Relaxed structures from a DFT study of interstitial F in amorphous InGaZnO4 of low density (4.75 g/cm³)

They can include metastable forms and reference structures, such as a clean host or a free molecule. Learned potentials proposed many of the starting structures, and made any amorphous part.

A periodic cell (FGa24In24O96Zn24, charge -1), relaxed in r2SCAN:
169
Lattice="13.7735 0 0 0 13.7735 0 0 0 13.7735" pbc="T T T"
O 8.642 8.457 0.031
O 12.032 0.105 0.087
O 3.489 9.774 0.102
O 0.927 12.235 0.133
Ga 13.162 1.542 0.16
O 8.374 2.209 0.326
O 2.571 7.036 0.342
O 5.73 7.763 0.418
O 5.239 2.827 0.618
Ga 2.649 5.186 0.647
O 9.888 5.434 0.63
Ga 1.9 10.751 0.63
In 10.6 8.937 0.684
Zn 12.655 12.147 0.716
Ga 7.505 7.159 0.835
O 3.084 0.183 1.026
Zn 4.795 1.012 0.951
O 6.792 10.905 0.991
Zn 7.056 12.768 0.964
O 12.392 4.925 1.371
O 7.252 5.377 1.511
O 8.894 13.394 1.593
In 4.052 7.703 1.659
F 10.469 1.869 1.824
O 13.457 2.059 1.897
Zn 5.623 4.172 1.941
O 4.076 5.381 1.909
O 1.539 4.576 2.089
Ga 10.92 5.775 2.123
O 6.265 0.405 2.222
In 8.278 1.544 2.344
Ga 13.615 3.878 2.273
O 11.069 7.583 2.307
O 9.823 10.097 2.297
O 2.336 11.314 2.328
Zn 7.678 9.997 2.403
O 11.946 12.564 2.518
O 7.703 8.024 2.615
O 4.889 9.45 2.823
Zn 12.687 0.508 2.939
In 9.999 12.084 2.913
In 2.38 13.536 2.895
O 7.114 3.156 3.07
Zn 8.103 4.853 3.265
Ga 3.808 10.856 3.282
O 10.025 4.933 3.524
O 3.142 7.453 3.506
Zn 10.019 8.533 3.502
In 2.636 5.448 3.647
O 3.726 1.381 3.659
Ga 5.279 0.348 3.79
O 0.612 13.747 3.803
O 4.182 12.589 3.889
O 13.025 4.133 3.989
O 8.011 11.068 4.044
O 9.379 2.057 4.367
Ga 7.515 7.573 4.411
In 11.135 3.422 4.457
O 6.943 5.877 4.511
O 3.988 4.14 4.607
O 12.062 1.291 4.726
In 4.415 8.561 4.729
O 9.731 12.943 4.842
Zn 7.49 2.377 4.896
O 6.662 0.544 4.955
O 3.383 10.313 5.05
Zn 7.754 12.768 5.01
Ga 3.253 2.508 5.073
O 9.095 8.289 5.079
Ga 10.392 0.759 5.321
O 1.447 2.589 5.424
O 1.451 5.745 5.357
O 6.476 8.713 5.586
In 0.338 0.802 5.678
In 5.495 4.973 5.773
In 0.183 4.221 5.944
In 8.243 10.043 5.916
Zn 3.269 11.994 5.88
O 4.444 7.014 6.076
O 6.706 3.375 6.203
O 11.894 3.782 6.41
O 1.941 13.351 6.358
O 4.044 1.719 6.521
Zn 2.687 6.411 6.62
O 7.453 11.867 6.749
O 10.254 1.376 7.077
Zn 5.783 2.098 7.246
O 4.342 12.743 7.356
Ga 3.146 0.425 7.475
O 13.315 1.488 7.524
In 5.888 7.741 7.469
O 3.526 4.836 7.616
Ga 11.708 2.429 7.658
O 6.069 5.578 7.683
O 9.328 9.907 7.698
Ga 6.109 12.745 7.771
O 6.855 0.641 7.941
Zn 8.731 0.88 8.124
O 0.631 4.26 8.119
O 2.17 7.137 8.375
O 7.71 7.482 8.39
Zn 0.862 2.208 8.792
Ga 2.103 5.198 8.858
O 4.967 8.949 8.851
In 8.591 11.435 8.862
O 2.437 1.125 8.983
O 5.589 2.961 8.996
Ga 4.825 4.631 9.022
Ga 7.408 5.75 8.964
Zn 9.078 8.562 9.105
O 12.622 6.827 9.197
O 6.554 11.786 9.252
O 9.525 13.171 9.271
O 11.469 3.145 9.361
O 8.857 4.927 9.541
Zn 3.437 8.139 9.62
In 0.565 7.852 9.739
In 13.055 4.781 9.805
O 8.353 1.783 9.956
O 3.291 4.444 10.121
Ga 6.455 1.889 10.169
O 5.956 5.686 10.171
In 6.097 10.048 10.247
Zn 9.656 3.302 10.264
O 8.284 9.965 10.382
O 5.365 0.411 10.515
O 0.23 2.863 10.522
O 1.159 5.859 10.488
Zn 3.428 1.025 10.598
O 2.024 9.063 10.58
Ga 9.307 0.336 10.816
O 9.584 7.596 10.772
In 11.63 7.42 11.038
O 12.998 9.03 10.987
Zn 12.283 2.155 11.085
Zn 8.983 5.795 11.306
O 3.644 7.126 11.386
O 10.731 1.189 11.532
O 11.973 5.425 11.45
Ga 2.765 5.423 11.596
O 6.318 8.619 11.782
O 6.435 2.761 11.85
Zn 8.352 8.707 11.924
O 5.351 11.175 11.854
Ga 5.008 12.961 11.895
O 3.162 13.204 11.889
O 3.38 2.286 12.028
Zn 1.486 2.834 12.072
O 9.603 4.074 12.084
In 5.633 6.591 12.056
O 8.541 13.698 12.418
Ga 4.796 3.23 12.644
In 2.416 8.455 12.55
O 7.571 6.083 12.729
O 4.369 5.02 12.767
Ga 12.969 9.386 12.803
Zn 7.144 1.265 12.882
O 12.402 2.849 12.938
O 1.762 4.575 12.931
O 0.896 1.2 12.959
O 11.816 7.911 13.119
In 11.448 4.619 13.232
Ga 2.055 13.609 13.289
O 5.847 13.669 13.395
In 5.614 9.85 13.474
O 0.857 9.42 13.595
In 10.1 0.78 13.657
In 8.24 4.272 13.696
O 11.897 10.539 13.752

A periodic cell (FGa24In24O96Zn24, charge -1), relaxed in HSE06:
169
Lattice="13.7735 0 0 0 13.7735 0 0 0 13.7735" pbc="T T T"
O 8.661 8.448 0.03
O 12.018 0.114 0.084
O 3.48 9.804 0.07
O 0.925 12.231 0.116
Ga 13.149 1.545 0.176
O 8.37 2.23 0.297
O 2.567 7.058 0.358
O 5.724 7.777 0.432
O 5.228 2.822 0.589
O 9.914 5.417 0.637
Ga 1.89 10.752 0.623
Ga 2.583 5.218 0.688
In 10.607 8.941 0.689
Zn 12.641 12.15 0.702
Ga 7.495 7.18 0.835
Zn 4.786 1.006 0.931
O 3.064 0.194 1.036
O 6.786 10.892 0.985
Zn 7.046 12.757 0.956
O 12.403 4.934 1.381
O 7.261 5.385 1.487
O 8.88 13.396 1.605
In 4.06 7.676 1.67
F 10.43 1.864 1.796
O 13.441 2.066 1.909
Zn 5.625 4.192 1.868
O 4.049 5.369 1.899
O 1.507 4.601 2.128
Ga 10.934 5.786 2.13
O 6.244 0.402 2.206
In 8.26 1.542 2.3
Ga 13.592 3.876 2.305
O 11.075 7.594 2.307
O 9.849 10.117 2.299
O 2.313 11.314 2.322
Zn 7.704 10.006 2.397
O 11.955 12.571 2.514
O 7.695 8.033 2.61
O 4.837 9.442 2.831
In 10.016 12.104 2.908
In 2.39 13.538 2.903
Zn 12.714 0.5 2.98
O 7.156 3.148 3.043
Zn 8.114 4.857 3.247
Ga 3.768 10.85 3.291
O 10.037 4.956 3.531
O 3.166 7.421 3.515
Zn 10.067 8.569 3.519
O 3.729 1.373 3.687
In 2.625 5.443 3.676
Ga 5.276 0.334 3.781
O 0.646 13.758 3.831
O 4.168 12.58 3.879
O 13.008 4.125 4.019
O 8.031 11.055 4.053
O 9.424 2.085 4.397
Ga 7.526 7.582 4.402
In 11.119 3.458 4.506
O 6.954 5.886 4.492
O 3.965 4.147 4.64
In 4.406 8.563 4.732
O 12.091 1.274 4.763
O 9.743 12.966 4.822
O 6.679 0.533 4.915
Zn 7.51 2.361 4.871
Zn 7.774 12.758 5.014
Ga 3.249 2.502 5.097
O 9.1 8.297 5.069
O 3.36 10.299 5.057
Ga 10.415 0.768 5.332
O 1.439 5.741 5.375
O 1.443 2.585 5.452
O 6.477 8.705 5.579
In 0.342 0.797 5.705
In 5.516 4.979 5.737
In 8.239 10.036 5.912
Zn 3.232 11.96 5.922
In 0.185 4.217 5.967
O 4.442 7.03 6.078
O 6.679 3.357 6.153
O 11.901 3.782 6.436
O 1.917 13.327 6.398
O 4.027 1.704 6.543
Zn 2.685 6.421 6.633
O 7.442 11.851 6.741
O 10.265 1.361 7.095
Zn 5.782 2.097 7.234
O 4.336 12.728 7.364
Ga 3.137 0.404 7.491
O 13.314 1.483 7.544
In 5.887 7.735 7.462
O 3.513 4.862 7.637
O 6.068 5.572 7.642
Ga 11.711 2.422 7.677
O 9.327 9.912 7.682
Ga 6.107 12.731 7.769
O 6.852 0.627 7.922
Zn 8.733 0.855 8.134
O 0.632 4.269 8.14
O 7.727 7.462 8.329
O 2.153 7.152 8.384
Zn 0.857 2.201 8.817
Ga 2.1 5.213 8.878
Ga 7.41 5.74 8.912
O 4.99 8.924 8.867
In 8.588 11.412 8.859
O 2.427 1.105 8.993
O 5.608 2.973 8.98
Ga 4.823 4.635 9.01
Zn 9.079 8.543 9.078
O 12.63 6.82 9.218
O 6.559 11.757 9.234
O 9.509 13.141 9.284
O 11.473 3.149 9.373
O 8.837 4.913 9.522
Zn 3.425 8.154 9.621
In 0.562 7.851 9.749
In 13.07 4.787 9.824
O 8.347 1.76 9.957
Ga 6.445 1.876 10.149
O 3.304 4.465 10.126
O 5.96 5.723 10.118
Zn 9.644 3.298 10.256
In 6.101 10.041 10.254
O 8.276 9.941 10.359
O 5.361 0.395 10.503
O 0.227 2.874 10.541
O 1.175 5.87 10.503
Zn 3.421 1.005 10.606
O 2.01 9.058 10.592
Ga 9.306 0.32 10.817
O 9.601 7.591 10.755
In 11.635 7.417 11.045
O 12.989 9.026 10.985
Zn 12.275 2.161 11.095
Zn 8.976 5.794 11.277
O 3.652 7.15 11.405
O 10.727 1.174 11.524
O 12.017 5.439 11.477
Ga 2.803 5.437 11.609
O 6.418 2.739 11.821
O 6.324 8.625 11.797
O 5.357 11.17 11.849
Zn 8.363 8.695 11.918
Ga 5.006 12.953 11.889
O 3.163 13.205 11.909
O 3.376 2.295 12.009
In 5.654 6.595 12.014
Zn 1.49 2.842 12.088
O 9.621 4.096 12.072
O 8.552 13.698 12.425
Ga 4.795 3.235 12.617
In 2.419 8.469 12.556
O 4.423 5.029 12.714
O 7.575 6.085 12.711
Ga 12.965 9.39 12.797
Zn 7.142 1.268 12.868
O 1.801 4.587 12.942
O 0.891 1.215 12.989
O 12.366 2.839 12.957
O 11.809 7.926 13.116
In 11.468 4.63 13.238
Ga 2.043 13.613 13.297
O 5.849 13.666 13.38
In 5.598 9.851 13.474
In 10.1 0.792 13.636
O 0.852 9.419 13.589
In 8.275 4.295 13.684
O 11.889 10.537 13.742
